Relaxed point defects in Hf3ZrO8 (P1)

Each is one defect in a periodic cell, named by the atoms that it adds and removes. Nearby atoms may have rearranged, and its site needn't be the most stable one. Unless it was free, the lattice is the bulk crystal's, which may come from another functional.

One Hf vacancy (Hf23O64Zr8, charge -4), loosely relaxed in r2SCAN:
95
Lattice="-0.0023 -0.0165 10.5124 10.0809 -0.0064 5.2557 -0.0294 10.1297 5.2562" pbc="T T T"
O 0.964 0.315 1.754
Zr 2.654 -0.004 2.63
O 1.81 3.273 3.223
O 4.081 1.286 3.696
O 1.721 0.686 4.427
O 6.694 0.709 4.371
O 1.683 5.77 4.399
Hf 2.665 2.55 4.855
Hf 5.035 0.007 5.27
Hf 10.056 0.02 5.318
O 0.932 8.164 5.712
O 0.988 3.245 5.797
O 6.009 3.212 5.788
O 8.609 1.184 6.235
O 3.662 1.265 6.307
O 3.668 6.333 6.267
O 3.674 3.802 6.479
O 0.95 0.716 7.02
O 6.005 0.707 7.021
O 0.948 5.754 7.031
O 6.013 5.774 7.018
Hf 5.024 2.515 7.526
Hf -0.002 7.612 7.515
Hf 5.029 7.585 7.529
Hf -0.001 2.555 7.561
Zr 2.667 0.022 7.879
Zr 7.813 0.087 7.875
Zr 7.781 5.013 7.857
Zr 2.66 5.067 7.878
O 1.738 3.194 8.379
O 6.692 3.211 8.415
O 1.717 8.214 8.399
O 6.711 8.304 8.401
O 4.051 1.259 8.934
O 4.047 6.329 8.898
O 9.108 6.391 8.909
O 9.038 1.226 9.08
O 4.06 3.797 9.144
O 4.049 8.85 9.141
O 8.919 3.932 9.27
O 6.661 0.718 9.641
O 1.662 5.819 9.625
O 6.692 5.838 9.642
O 1.663 0.746 9.666
Hf 7.763 2.524 10.144
Hf 2.673 2.549 10.203
Hf 2.657 7.583 10.169
Hf 7.714 7.603 10.15
Hf 5.018 -0.009 10.507
Hf 10.043 0.063 10.478
Hf 5.053 5.055 10.505
Hf 10.058 5.055 10.492
Hf -0.002 5.024 10.574
O 1.174 3.473 10.998
O 6.029 8.321 11.042
O 0.989 8.359 11.032
O 6.094 3.273 11.079
O 3.711 6.338 11.482
O 8.696 6.322 11.52
O 3.663 1.267 11.561
O 8.686 1.31 11.621
O 8.683 8.817 11.74
O 3.77 3.787 11.762
O 8.75 3.799 11.797
O 3.661 8.855 11.764
O 6 0.701 12.262
O 6.03 5.791 12.276
O 0.98 5.896 12.262
Hf 5.064 2.531 12.823
Hf 5.019 7.584 12.792
Zr 2.579 4.938 13.113
Zr 7.736 5.056 13.128
Zr 7.721 0.04 13.156
O 6.775 3.205 13.692
O 1.663 8.319 13.669
O 6.707 8.293 13.671
O 9.102 1.294 14.214
O 4.025 6.319 14.154
O 9.066 6.346 14.162
O 4.164 3.782 14.384
O 9.173 3.793 14.357
O 9.114 8.843 14.358
O 4.035 8.851 14.383
O 6.714 5.781 14.914
Hf 2.659 7.555 15.389
Hf 7.72 7.605 15.391
Hf 7.791 2.545 15.486
Hf 5.037 5.036 15.767
O 6.023 8.3 16.295
O 8.557 3.908 16.829
O 8.72 6.413 16.807
O 3.651 8.827 16.995
O 8.682 8.914 16.962
Hf 10.038 7.65 18.02
O 9.063 8.886 19.624

One Hf vacancy (Hf23O64Zr8, charge -3, atomic moments summing to 0.9 μB), loosely relaxed in r2SCAN:
95
Lattice="-0.0023 -0.0165 10.5124 10.0809 -0.0064 5.2557 -0.0294 10.1297 5.2562" pbc="T T T"
O 0.937 0.271 1.763
O 1.77 3.292 3.214
O 4.083 1.285 3.694
O 1.716 0.698 4.405
O 6.702 0.713 4.378
O 1.675 5.781 4.395
Hf 2.683 2.546 4.866
Hf 5.042 0.002 5.273
Hf 10.033 0.022 5.281
Hf 5.047 5.045 5.261
O 0.958 8.216 5.73
O 6.006 3.213 5.786
O 1.008 3.257 5.796
O 8.623 1.188 6.231
O 3.657 1.264 6.298
O 3.673 6.329 6.268
O 3.67 3.796 6.488
O 0.957 0.725 7.014
O 6.004 0.708 7.021
O 0.954 5.773 7.023
O 6.016 5.773 7.017
Hf 5.028 2.515 7.528
Hf -0.013 7.614 7.53
Hf 5.038 7.577 7.532
Zr 2.661 0.014 7.876
Zr 7.809 0.08 7.877
Zr 7.784 5.009 7.861
Zr 2.658 5.075 7.879
Zr 2.655 10.111 7.9
O 1.715 3.208 8.403
O 6.692 3.212 8.414
O 1.716 8.213 8.404
O 6.711 8.307 8.403
O 4.044 1.258 8.933
O 4.047 6.33 8.904
O 9.11 6.39 8.912
O 9.036 1.222 9.074
O 4.059 3.794 9.144
O 4.046 8.852 9.139
O 8.924 3.926 9.27
O 6.661 0.716 9.639
O 1.661 5.812 9.63
O 6.693 5.834 9.642
O 1.66 0.744 9.671
Hf 7.761 2.523 10.14
Hf 2.694 2.539 10.195
Hf 2.657 7.579 10.173
Hf 7.711 7.601 10.151
Hf 5.024 -0.013 10.507
Hf 10.044 0.062 10.475
Hf 5.056 5.052 10.503
Hf 10.05 5.058 10.493
O 1.169 3.455 11.006
O 6.025 8.319 11.042
O 0.994 8.365 11.036
O 6.083 3.266 11.077
O 3.705 6.332 11.493
O 8.701 6.328 11.526
O 3.653 1.258 11.567
O 8.687 1.308 11.613
O 8.684 8.818 11.73
O 3.754 3.782 11.767
O 8.75 3.799 11.795
O 3.663 8.853 11.764
O 5.997 0.704 12.263
O 6.027 5.789 12.274
O 0.984 5.891 12.253
Hf 5.067 2.533 12.82
Hf 10.069 2.546 12.811
Hf 5.03 7.587 12.789
Zr 7.717 0.035 13.147
Zr 2.599 4.984 13.099
Zr 7.734 5.058 13.129
O 6.767 3.212 13.693
O 1.663 8.311 13.679
O 6.715 8.291 13.671
O 9.099 1.293 14.204
O 4.028 6.319 14.157
O 9.073 6.341 14.171
O 4.138 3.779 14.388
O 9.168 3.791 14.358
O 4.043 8.849 14.381
O 9.113 8.84 14.358
O 6.714 5.781 14.913
Hf 2.693 7.559 15.392
Hf 7.716 7.605 15.396
Hf 7.784 2.552 15.481
Hf 10.061 5.031 15.821
O 6.024 8.303 16.298
O 8.561 3.904 16.828
O 8.724 6.409 16.806
O 3.655 8.821 16.994
O 8.684 8.911 16.962
Hf 10.039 7.647 18.02
O 9.066 8.881 19.619

One interstitial O atom (Hf24O65Zr8, charge -3, atomic moments summing to 0.8 μB), loosely relaxed in r2SCAN:
97
Lattice="-0.0023 -0.0165 10.5124 10.0809 -0.0064 5.2557 -0.0294 10.1297 5.2562" pbc="T T T"
O 0.837 0.453 1.775
Hf 0.228 2.453 2.318
Zr 2.683 0.034 2.631
O 2.251 2.08 2.751
O 1.116 3.906 3.518
O 4.267 1.201 3.747
O 6.802 0.669 4.437
O 1.763 0.493 4.534
O 1.679 6.01 4.458
Hf 2.632 2.453 4.748
Hf 0.102 4.922 5.127
Hf 5.011 5.074 5.254
O 1.028 3.114 5.843
O 6.085 3.273 5.806
O 0.989 8.301 5.773
O 3.665 1.314 6.258
O 8.738 1.27 6.302
O 3.657 6.381 6.297
O 3.694 3.84 6.479
O 6.03 0.712 7.006
O 0.952 5.705 6.987
O 5.988 5.787 7.007
O 0.932 0.68 7.057
Hf 5.001 2.542 7.497
Hf -0.013 7.551 7.469
Hf 5.001 7.598 7.533
Hf 0.005 2.508 7.573
Zr 2.678 0.04 7.864
Zr 7.783 0.015 7.854
Zr 7.699 5.003 7.866
Zr 2.669 5.076 7.857
O 1.7 3.207 8.443
O 6.661 3.166 8.428
O 1.674 8.191 8.388
O 6.692 8.294 8.408
O 4.082 1.284 8.905
O 4.037 6.333 8.915
O 9.081 6.297 8.867
O 9.184 1.288 8.973
O 4.068 3.801 9.11
O 4.027 8.837 9.123
O 8.82 3.827 9.275
O 6.774 0.67 9.634
O 1.682 5.74 9.65
O 6.677 5.797 9.624
O 1.71 0.739 9.707
Hf 7.677 2.499 10.226
Hf 2.738 2.552 10.181
Hf 7.713 7.541 10.158
Hf 2.645 7.596 10.15
Hf 5.013 5.072 10.507
Hf 5.023 10.114 10.518
O 0.962 8.299 11.039
O 6.034 8.293 11.04
O 1.053 3.247 11.087
O 6.05 3.283 11.092
O 3.791 1.263 11.462
O 8.714 6.291 11.492
O 3.723 6.382 11.489
O 8.703 1.243 11.575
O 3.689 3.828 11.702
O 8.678 8.819 11.718
O 3.655 8.886 11.74
O 8.762 3.742 11.813
O 6.058 0.716 12.246
O 0.953 5.883 12.179
O 6.028 5.783 12.264
Hf 4.957 2.527 12.805
Hf -0.018 7.583 12.785
Hf 5.003 7.592 12.78
Zr 7.717 -0.019 13.145
Zr 7.722 5.025 13.108
Zr 2.642 5.174 13.176
O 6.703 3.178 13.689
O 6.712 8.284 13.662
O 1.624 8.419 13.68
O 9.118 1.237 14.206
O 9.1 6.312 14.158
O 4.204 6.341 14.273
O 4.057 8.889 14.338
O 4.018 3.772 14.379
O 9.092 3.757 14.428
O 9.081 8.845 14.364
O 6.754 5.734 14.911
Hf 2.697 7.643 15.389
Hf 7.707 7.56 15.387
Hf 7.743 2.5 15.451
Hf -0.032 10.072 15.744
Hf 5.048 10.1 15.738
Hf 10.058 5.048 15.797
Hf 10.03 10.09 15.79
O 6.039 8.291 16.294
O 8.67 6.313 16.773
O 8.694 8.833 16.992
O 3.687 8.886 16.984
O 8.791 3.76 17.06
O 9.06 8.801 19.636

One interstitial Hf atom (Hf25O64Zr8, charge +4), loosely relaxed in r2SCAN:
97
Lattice="-0.0023 -0.0165 10.5124 10.0809 -0.0064 5.2557 -0.0294 10.1297 5.2562" pbc="T T T"
Hf 0.044 2.264 1.391
O 1.098 0.526 1.612
O 1.519 3.138 2.996
O 4.032 1.285 3.669
O 6.569 0.713 4.216
Hf 0.152 2.369 4.219
O 1.603 0.899 4.415
O 1.635 5.781 4.406
Hf 2.955 2.545 5.011
O 9.019 1.143 5.509
O 1.119 3.332 5.728
O 6.064 3.27 5.769
O 1.128 8.102 6.035
O 3.743 1.235 6.304
O 3.7 6.294 6.331
O 3.734 3.782 6.5
O 3.71 8.834 6.552
O 6.163 0.873 6.872
O 1.033 0.656 7
O 6.033 5.783 7.036
O 0.94 5.781 7.124
Hf 0.017 2.487 7.528
Hf 5.105 2.553 7.523
Hf 5.008 7.519 7.597
Hf -0.022 7.614 7.697
Zr 2.692 -0.002 7.921
Zr 2.653 5.028 7.906
Zr 7.727 5.012 7.934
Zr 2.711 10.115 7.89
O 8.968 1.442 8.228
O 1.758 3.201 8.344
O 6.694 3.252 8.505
O 6.582 8.262 8.597
O 1.466 8.565 8.81
O 4.117 1.248 8.906
O 4.019 6.337 8.984
O 4.113 3.818 9.12
O 9.083 6.317 9.068
O 4.01 8.847 9.172
O 8.914 3.85 9.437
O 6.691 0.677 9.521
O 1.656 0.859 9.606
O 1.636 5.872 9.646
O 6.684 5.838 9.671
Hf 2.821 2.547 10.089
Hf 2.738 7.529 10.224
Hf 7.398 2.406 10.253
Hf 7.67 7.582 10.251
Hf 5.022 5.116 10.544
Hf 5.036 10.079 10.544
Hf 0.247 9.695 10.56
Hf 10.008 5.215 10.666
O 9.149 1.373 10.888
O 1.188 3.453 10.867
O 6.002 3.425 11.129
O 6.169 8.487 11.272
O 1.17 8.159 11.378
O 3.737 1.244 11.531
O 3.642 6.313 11.617
O 3.662 3.781 11.747
O 8.661 6.394 11.685
O 3.704 8.833 11.815
O 8.854 8.857 11.786
O 8.805 3.812 11.889
O 6.244 1.043 11.98
O 0.899 5.756 12.333
O 6.029 5.869 12.274
Hf 4.994 2.574 12.779
Hf 5 7.552 12.88
Zr 7.592 9.971 13.025
Zr 2.59 5.014 13.109
Zr 7.722 5.073 13.172
O 8.669 1.362 13.542
O 6.605 3.374 13.691
O 6.63 8.297 13.836
O 1.443 8.501 14.038
O 4.007 6.29 14.209
O 9.077 6.359 14.304
O 9.107 3.747 14.444
O 4.008 3.793 14.372
O 4.004 8.809 14.451
O 8.999 8.906 14.452
O 6.695 5.866 14.95
Hf 7.626 2.424 15.193
Hf 2.736 7.46 15.471
Hf 7.693 7.606 15.51
Hf 0.273 9.677 15.606
Hf 5.086 5.027 15.773
Hf 10.015 5.113 15.779
Hf 5.003 10.097 15.755
O 6.192 8.537 16.568
O 8.659 6.345 16.916
O 8.743 3.729 17.002
O 8.831 8.857 17.045
Hf 10.012 7.52 18.195
Zr 7.483 9.929 18.284
O 8.947 8.822 19.652

One interstitial Hf atom (Hf25O64Zr8, charge +3, atomic moments summing to 0.9 μB), loosely relaxed in r2SCAN:
97
Lattice="-0.0023 -0.0165 10.5124 10.0809 -0.0064 5.2557 -0.0294 10.1297 5.2562" pbc="T T T"
Hf 0.015 2.291 1.499
O 1.066 0.55 1.644
Zr 2.73 0.004 2.641
O 1.751 3.165 3.134
O 4.048 1.292 3.663
O 6.577 0.72 4.235
Hf 0.166 2.363 4.184
O 1.6 0.878 4.41
O 1.646 5.801 4.411
Hf 2.952 2.603 4.95
O 8.912 1.099 5.647
O 1.128 3.35 5.731
O 6.059 3.265 5.77
O 1.106 8.145 6.011
O 3.703 1.259 6.285
O 3.702 6.316 6.327
O 3.731 3.807 6.483
O 3.687 8.846 6.553
O 6.095 0.843 6.891
O 1.022 0.644 7.001
O 6.038 5.793 7.045
O 0.956 5.809 7.113
Hf 0.028 2.488 7.516
Hf 5.072 2.55 7.51
Hf 5.006 7.536 7.588
Hf -0.023 7.615 7.686
Zr 2.688 0.011 7.913
Zr 2.657 5.04 7.899
Zr 7.731 5.009 7.93
O 8.815 1.407 8.313
O 1.751 3.214 8.351
O 6.676 3.253 8.473
O 6.6 8.264 8.569
O 1.477 8.548 8.781
O 4.086 1.261 8.911
O 4.027 6.341 8.976
O 4.097 3.82 9.116
O 9.086 6.314 9.06
O 4.009 8.853 9.162
O 8.919 3.854 9.426
O 6.629 0.635 9.511
O 1.638 0.865 9.614
O 1.65 5.86 9.649
O 6.69 5.832 9.666
Hf 2.793 2.56 10.106
Hf 7.414 2.344 10.178
Hf 2.742 7.532 10.217
Hf 7.665 7.575 10.249
Hf 5.034 5.098 10.539
Hf 5.012 10.104 10.535
Hf 0.228 9.707 10.561
Hf 10.018 5.2 10.66
O 9.129 1.371 10.906
O 1.191 3.463 10.925
O 6.035 3.393 11.093
O 6.128 8.463 11.224
O 1.143 8.142 11.344
O 3.719 1.254 11.54
O 3.662 6.319 11.598
O 3.7 3.79 11.743
O 8.665 6.376 11.671
O 3.682 8.842 11.807
O 8.827 8.818 11.785
O 8.837 3.823 11.899
O 6.238 1.006 11.994
O 6.03 5.846 12.276
O 0.912 5.748 12.35
Hf 5.032 2.578 12.771
Hf 5.005 7.554 12.859
Zr 7.594 9.986 12.997
Zr 2.62 5.013 13.124
Zr 7.736 5.062 13.167
O 8.743 1.327 13.621
O 6.668 3.334 13.669
O 6.65 8.257 13.798
O 1.45 8.503 14.01
O 4.015 6.31 14.212
O 9.091 6.352 14.296
O 9.137 3.742 14.441
O 4.124 3.819 14.364
O 4.002 8.819 14.438
O 9 8.897 14.448
O 6.721 5.839 14.952
Hf 7.662 2.441 15.237
Hf 2.721 7.483 15.465
Hf 7.69 7.6 15.495
Hf 0.225 9.732 15.624
Hf 5.101 5.048 15.785
Hf 10.032 5.105 15.783
Hf 4.97 10.091 15.765
O 6.15 8.491 16.519
O 8.671 6.342 16.909
O 8.698 3.733 16.961
O 8.814 8.855 17.051
Hf 10.02 7.517 18.196
Zr 7.505 9.953 18.313
O 8.95 8.813 19.663

One interstitial Zr atom (Hf24O64Zr9, charge +4), loosely relaxed in r2SCAN:
97
Lattice="-0.0023 -0.0165 10.5124 10.0809 -0.0064 5.2557 -0.0294 10.1297 5.2562" pbc="T T T"
O 1.065 0.686 1.603
Hf 0.041 2.441 1.828
Zr 2.697 0.021 2.595
O 1.519 3.132 3.232
O 4.046 1.285 3.631
O 6.637 0.728 4.23
O 1.58 0.873 4.389
O 1.633 5.842 4.378
Zr 0.11 2.302 4.76
Hf 2.99 2.588 4.931
O 6.052 3.287 5.775
O 1.284 3.448 5.866
O 1.043 8.305 5.916
O 8.833 1.199 5.99
O 3.735 1.259 6.253
O 3.695 6.343 6.291
O 3.766 3.81 6.481
O 8.698 3.764 6.499
O 1.027 0.735 6.876
O 6.109 0.815 6.866
O 6.039 5.807 7.006
O 1.008 5.924 7.05
Hf 5.06 2.533 7.514
Hf 5.025 7.575 7.547
Hf 0.072 2.495 7.78
Zr 2.67 0.002 7.861
Zr 7.701 5.017 7.915
Zr 2.677 5.068 7.861
O 1.763 3.278 8.424
O 6.692 3.218 8.464
O 6.662 8.329 8.454
O 8.97 1.4 8.571
O 1.452 8.56 8.753
O 4.056 1.259 8.894
O 4.041 6.344 8.937
O 9.061 6.277 9.021
O 4.107 3.809 9.128
O 4.014 8.858 9.097
O 8.996 3.797 9.403
O 6.602 0.611 9.466
O 1.596 0.878 9.526
O 1.676 5.824 9.632
O 6.663 5.836 9.632
Hf 2.783 2.551 10.132
Hf 7.32 2.288 10.187
Hf 2.775 7.523 10.172
Hf 7.654 7.579 10.194
Hf 5.022 5.104 10.527
Hf 0.248 9.569 10.486
Hf 5.035 10.083 10.484
Hf 10.044 5.239 10.631
O 1.108 3.357 10.958
O 6.034 3.414 11.111
O 6.041 8.374 11.1
O 8.89 1.274 11.188
O 1.125 8.042 11.267
O 3.735 1.247 11.524
O 3.645 6.309 11.584
O 8.658 6.364 11.622
O 3.66 8.848 11.744
O 8.738 8.831 11.735
O 3.654 3.766 11.76
O 9.01 3.79 11.925
O 6.253 0.988 11.969
O 0.902 5.68 12.337
O 6.022 5.818 12.272
Hf 5.046 2.563 12.768
Hf 5.012 7.568 12.829
Hf 10.03 7.63 12.856
Zr 7.668 10.074 12.996
Zr 2.63 5.042 13.125
Zr 7.726 5.03 13.137
O 6.725 3.255 13.661
O 6.683 8.268 13.696
O 1.54 8.435 13.836
O 9.002 1.166 13.982
O 4.01 6.321 14.195
O 9.101 6.324 14.23
O 4.096 3.817 14.336
O 4.003 8.829 14.391
O 8.991 8.87 14.399
O 9.112 3.72 14.491
O 6.723 5.802 14.899
Hf 7.65 2.466 15.361
Hf 2.671 7.549 15.437
Hf 7.67 7.563 15.436
Hf 0.055 9.957 15.627
Hf 4.948 10.057 15.735
Hf 5.071 5.085 15.771
Hf 10.049 5.109 15.769
O 6.093 8.421 16.399
O 8.676 6.325 16.858
O 3.659 8.84 17.027
O 8.839 8.819 17.021
Hf 10.033 7.482 18.187
Zr 7.641 10.033 18.296
O 9.008 8.763 19.647

One interstitial Zr atom (Hf24O64Zr9, charge +3, atomic moments summing to 0.8 μB), loosely relaxed in r2SCAN:
97
Lattice="-0.0023 -0.0165 10.5124 10.0809 -0.0064 5.2557 -0.0294 10.1297 5.2562" pbc="T T T"
O 0.989 0.737 1.704
Zr 2.656 0.046 2.622
O 1.654 3.114 3.251
O 4.058 1.273 3.658
O 6.674 0.723 4.266
O 1.561 0.855 4.447
O 1.633 5.882 4.352
Zr 0.09 2.395 4.792
Hf 2.957 2.595 4.934
O 6.061 3.258 5.777
O 1.325 3.564 5.902
O 1.021 8.339 5.89
O 8.776 1.243 6.086
O 3.722 1.269 6.279
O 3.681 6.34 6.281
O 3.801 3.811 6.497
O 3.638 8.863 6.532
O 6.062 0.772 6.914
O 1.038 0.719 6.962
O 6.043 5.806 6.997
O 0.99 5.948 7.032
Hf 10.052 2.534 7.24
Hf 5.088 2.536 7.542
Hf 5.017 7.576 7.548
Hf 0.059 2.493 7.688
Zr 2.652 5.036 7.832
Zr 2.7 0.004 7.875
Zr 7.721 5.026 7.91
O 1.742 3.224 8.429
O 6.677 8.342 8.433
O 6.741 3.207 8.507
O 8.867 1.405 8.668
O 1.464 8.539 8.707
O 4.072 1.269 8.935
O 4.026 6.331 8.914
O 9.311 3.922 9.037
O 9.034 6.352 9.018
O 4.08 3.8 9.127
O 4.011 8.854 9.104
O 6.582 0.526 9.5
O 1.667 0.788 9.618
O 1.675 5.796 9.616
O 6.672 5.835 9.627
Hf 2.746 2.542 10.16
Hf 2.762 7.523 10.158
Hf 7.659 7.614 10.177
Hf 7.351 2.172 10.257
Hf 5.023 5.082 10.504
Hf 0.194 9.624 10.52
Hf 5.027 10.099 10.489
Hf 10.058 5.284 10.578
O 1.045 3.312 10.981
O 6.003 3.364 11.084
O 6.021 8.354 11.077
O 1.094 8.056 11.218
O 8.894 1.149 11.279
O 3.712 1.254 11.567
O 3.65 6.307 11.563
O 8.647 6.36 11.609
O 8.935 3.699 11.656
O 3.655 8.847 11.738
O 8.717 8.842 11.735
O 3.643 3.771 11.755
O 6.252 0.964 11.991
O 0.916 5.673 12.316
O 6.002 5.782 12.266
Hf 5.034 2.566 12.772
Hf 5.01 7.563 12.812
Hf -0.017 7.492 12.916
Hf 10.024 7.648 12.85
Zr 7.657 10.082 13.022
Zr 2.646 5.039 13.133
Zr 7.717 5.044 13.11
O 6.753 3.235 13.624
O 6.702 8.209 13.67
O 1.609 8.371 13.771
O 9.055 1.213 14.06
O 4.026 6.32 14.197
O 9.097 6.337 14.213
O 4.131 3.814 14.345
O 9.124 3.768 14.362
O 4.023 8.829 14.392
O 8.986 8.873 14.41
O 6.745 5.754 14.882
Hf 7.688 2.503 15.355
Hf 7.663 7.549 15.435
Hf 2.667 7.577 15.434
Hf 10.048 5.098 15.746
Hf 0.017 10.047 15.699
Hf 5.075 5.08 15.78
Hf 4.916 10.051 15.766
O 6.046 8.364 16.367
O 8.69 6.307 16.843
O 8.652 3.768 16.911
O 8.806 8.771 17.044
Zr 7.701 10.06 18.326
O 9.044 8.82 19.657

O in place of one Hf atom (Hf23O65Zr8, charge -2), loosely relaxed in r2SCAN:
96
Lattice="-0.0023 -0.0165 10.5124 10.0809 -0.0064 5.2557 -0.0294 10.1297 5.2562" pbc="T T T"
O 0.987 0.743 1.772
Zr 2.716 0.036 2.691
O 1.645 3.232 3.296
O 4.161 1.217 3.634
O 1.716 0.173 4.399
O 6.753 0.706 4.412
O 1.66 5.842 4.396
O 2.011 2.975 4.721
Hf 4.951 0.102 5.245
Hf 4.967 5.021 5.26
Hf -0.001 10.123 5.268
O 0.845 3.222 5.547
O 6.064 3.269 5.787
O 0.974 8.326 5.787
O 8.741 1.278 6.297
O 3.639 6.408 6.281
O 3.735 1.258 6.434
O 3.829 3.953 6.644
O 0.946 0.695 7.013
O 6.087 0.747 6.994
O 0.921 5.723 6.983
O 6.021 5.858 6.997
Hf 4.987 2.545 7.523
Hf 9.993 2.498 7.525
Hf -0.023 7.563 7.54
Hf 4.999 7.629 7.525
Zr 2.73 0.085 7.838
Zr 2.679 5.106 7.869
Zr 7.665 5.072 7.866
O 1.748 8.065 8.319
O 1.686 3.196 8.376
O 6.706 3.237 8.44
O 6.712 8.29 8.414
O 4.066 6.343 8.943
O 9.054 6.349 8.934
O 4.089 1.32 9.005
O 9.125 1.253 8.957
O 9.056 3.811 9.104
O 4.075 8.841 9.115
O 4.029 3.812 9.188
O 1.694 0.728 9.658
O 6.744 0.728 9.655
O 1.691 5.723 9.698
O 6.701 5.796 9.664
Hf 2.648 7.63 10.14
Hf 7.719 2.538 10.183
Hf 2.693 2.554 10.187
Hf 7.67 7.637 10.169
Hf 5.036 0.04 10.529
Hf -0.003 5.055 10.545
Hf 5.008 5.075 10.521
Hf 10.016 5.144 10.458
Hf -0.023 10.06 10.528
O 6.073 3.306 11.089
O 0.924 8.175 11.057
O 6.02 8.36 11.063
O 1.014 3.244 11.15
O 8.669 6.354 11.538
O 3.683 1.322 11.559
O 8.692 1.273 11.566
O 3.655 6.361 11.559
O 3.628 3.807 11.735
O 8.813 3.797 11.739
O 3.629 8.868 11.707
O 8.709 8.863 11.755
O 6.041 0.717 12.244
O 0.951 5.725 12.323
O 6.002 5.819 12.281
Hf 10.068 2.469 12.821
Hf -0.006 7.572 12.814
Hf 5.01 7.642 12.767
Hf 4.985 2.549 12.851
Zr 7.705 -0.002 13.133
Zr 7.692 5.032 13.142
Zr 7.684 10.113 13.138
Zr 2.753 5.107 13.183
O 6.807 3.158 13.646
O 1.673 8.309 13.666
O 6.708 8.282 13.686
O 9.123 1.255 14.197
O 4.265 3.948 14.19
O 9.083 6.297 14.184
O 4.024 6.434 14.206
O 4.055 8.926 14.348
O 9.126 3.764 14.415
O 9.085 8.806 14.39
O 6.713 5.746 14.915
Hf 7.71 2.508 15.42
Hf 7.692 7.556 15.433
Hf 2.684 7.656 15.409
O 6.032 8.339 16.3
O 8.704 6.31 16.802
O 8.691 3.768 17.001
O 8.699 8.832 17.021
O 3.663 8.904 16.973
O 9.078 8.85 19.66

O in place of one Hf atom (Hf23O65Zr8, charge -4), loosely relaxed in r2SCAN:
96
Lattice="-0.0023 -0.0165 10.5124 10.0809 -0.0064 5.2557 -0.0294 10.1297 5.2562" pbc="T T T"
O 0.959 0.331 1.752
O 1.888 3.004 3.093
O 0.731 3.913 3.12
O 4.081 1.27 3.701
O 1.737 0.66 4.445
O 6.688 0.708 4.365
O 1.749 5.8 4.391
Hf 2.757 2.478 4.97
Hf 0.036 4.964 5.145
Hf 10.06 0.001 5.317
O 1.023 3.187 5.73
O 0.95 8.18 5.71
O 5.993 3.201 5.773
O 8.608 1.168 6.225
O 3.676 1.22 6.311
O 3.678 6.32 6.26
O 3.671 3.767 6.496
O 0.964 0.717 7.021
O 6.008 0.684 7.015
O 0.963 5.727 6.964
O 5.997 5.757 7.004
Hf 5.031 2.488 7.539
Hf 0.004 7.57 7.483
Hf 5.027 7.565 7.541
Hf 0.006 2.526 7.584
Zr 7.746 4.997 7.848
Zr 2.659 -0.01 7.894
Zr 7.821 0.073 7.869
Zr 2.653 5.068 7.872
Zr 2.609 10.114 7.896
O 1.734 3.199 8.378
O 6.665 3.164 8.394
O 1.702 8.21 8.387
O 6.702 8.315 8.393
O 9.134 6.358 8.849
O 4.044 1.244 8.938
O 4.025 6.317 8.894
O 9.028 1.242 9.071
O 4.057 3.786 9.156
O 4.031 8.826 9.158
O 8.656 4.004 9.413
O 6.648 0.678 9.633
O 1.622 5.835 9.561
O 6.642 5.879 9.601
O 1.647 0.772 9.67
Hf 7.732 7.566 10.142
Hf 2.685 2.55 10.207
Hf 7.705 2.466 10.184
Hf 2.618 7.566 10.177
Hf 10.042 0.069 10.464
Hf 5.047 5.057 10.502
Hf 5.033 10.081 10.524
O 1.257 3.579 11.023
O 6.046 8.306 11.033
O 0.98 8.418 11.012
O 6.082 3.276 11.089
O 3.697 6.313 11.475
O 8.715 6.285 11.473
O 3.659 1.261 11.565
O 8.69 1.291 11.627
O 8.69 8.793 11.74
O 3.784 3.785 11.786
O 8.809 3.769 11.847
O 3.665 8.827 11.78
O 1.052 6.057 12.129
O 6.01 0.72 12.25
O 6.047 5.787 12.254
Hf 5.055 2.527 12.835
Hf 5.021 7.558 12.793
Zr 2.489 4.934 13.05
Zr 7.754 5.038 13.099
Zr 7.715 0.025 13.155
O 6.755 3.216 13.699
O 1.646 8.341 13.681
O 6.703 8.281 13.662
O 4.043 6.302 14.134
O 9.062 6.331 14.14
O 9.094 1.281 14.21
O 4.078 3.756 14.41
O 9.175 3.774 14.386
O 4.032 8.839 14.393
O 9.106 8.841 14.351
O 6.711 5.772 14.902
Hf 2.673 7.546 15.391
Hf 7.707 7.603 15.377
Hf 7.783 2.54 15.491
Hf 5.032 5.03 15.74
Hf 10.057 5.041 15.818
Hf 4.977 10.1 15.775
O 6.019 8.29 16.296
O 8.558 3.899 16.836
O 8.712 6.41 16.786
O 3.661 8.819 17.015
O 8.669 8.913 16.951
Hf 10.029 7.671 17.996
O 9.056 8.87 19.623
